Relaxed structures: In0.3125Al0.6875N/Al0.125Ga0.875N on GaN(0001)

Each layer is strained to the substrate's lattice, and an alloy is one quasirandom cell.

A superlattice of the two layers (Al20Ga21In7N48), relaxed in r2SCAN:
96
Lattice="6.364 0 0 -3.182 5.5114 0 0 0 31.2991" pbc="T T T"
N 0.134 1.915 0.73
N 3.06 1.92 0.688
N 1.6 4.437 0.685
N -1.591 4.584 0.758
Al 1.616 0.917 1.33
Al 0.015 3.69 1.345
In 4.764 0.906 1.352
Al 3.174 3.666 1.361
N 1.726 0.843 3.221
N 0.01 3.818 3.242
N 3.18 3.67 3.307
N 4.654 0.841 3.46
Al -1.58 4.598 3.905
In 0.039 1.844 3.983
Al 3.166 1.828 3.951
Al 1.585 4.577 3.972
N -1.604 4.593 5.837
N 3.154 1.83 5.853
N 1.584 4.574 5.888
N -0.008 1.816 6.101
Al 1.611 0.902 6.525
Al 4.724 0.909 6.513
Al 3.178 3.65 6.459
Al -0.019 3.685 6.49
N 3.19 3.526 8.344
N -0.029 3.702 8.319
N 1.718 0.963 8.4
N 4.627 0.982 8.418
Al 3.157 1.849 9.117
In 0.004 1.842 9.19
In 1.602 4.569 9.202
In -1.619 4.584 9.263
N 3.048 1.928 11.083
N 1.597 4.445 11.338
N 0.124 1.918 11.369
N -1.6 4.587 11.425
Al 1.628 0.938 11.906
In 4.72 0.937 11.935
Al 3.168 3.646 11.943
Al 0.012 3.692 11.967
N 1.751 0.859 13.806
N 0.017 3.819 13.843
N 3.189 3.658 13.894
N 4.66 0.849 14.05
Al -1.567 4.601 14.481
Al 1.589 4.575 14.548
In 0.05 1.848 14.567
Al 3.179 1.836 14.558
N -1.555 4.575 16.418
N 3.164 1.842 16.45
N 1.554 4.555 16.459
N 0.001 1.878 16.68
Ga 4.748 0.902 17.132
Al -0.006 3.697 17.144
Ga 3.186 3.679 17.107
Ga 1.605 0.9 17.157
N -0.005 3.699 19.04
N 1.601 0.914 19.102
N 4.759 0.916 19.088
N 3.184 3.681 19.073
Ga 3.183 1.844 19.734
Ga -0.004 1.851 19.69
Ga -1.588 4.593 19.735
Ga 1.586 4.595 19.723
N 0 1.845 21.655
N 3.183 1.842 21.689
N -1.588 4.596 21.688
N 1.59 4.596 21.68
Ga 1.584 0.928 22.32
Ga 4.782 0.926 22.319
Ga 0.003 3.672 22.323
Ga 3.181 3.68 22.322
N 1.555 0.944 24.285
N 4.816 0.942 24.284
N 0.005 3.635 24.28
N 3.183 3.68 24.272
Al 0.002 1.844 24.907
Ga 3.187 1.837 24.898
Ga -1.582 4.597 24.899
Ga 1.59 4.599 24.909
N 3.19 1.837 26.848
N 0.003 1.881 26.812
N -1.548 4.578 26.852
N 1.56 4.58 26.868
Ga 1.588 0.92 27.467
Ga 4.787 0.926 27.49
Al 0.002 3.672 27.462
Ga 3.193 3.682 27.465
N 1.592 0.912 29.418
N -0.004 3.675 29.36
N 3.197 3.682 29.406
N 4.784 0.923 29.462
Ga 3.168 1.856 30.049
Ga 1.593 4.565 30.042
Ga 0.026 1.859 30.069
Ga -1.582 4.587 30.074
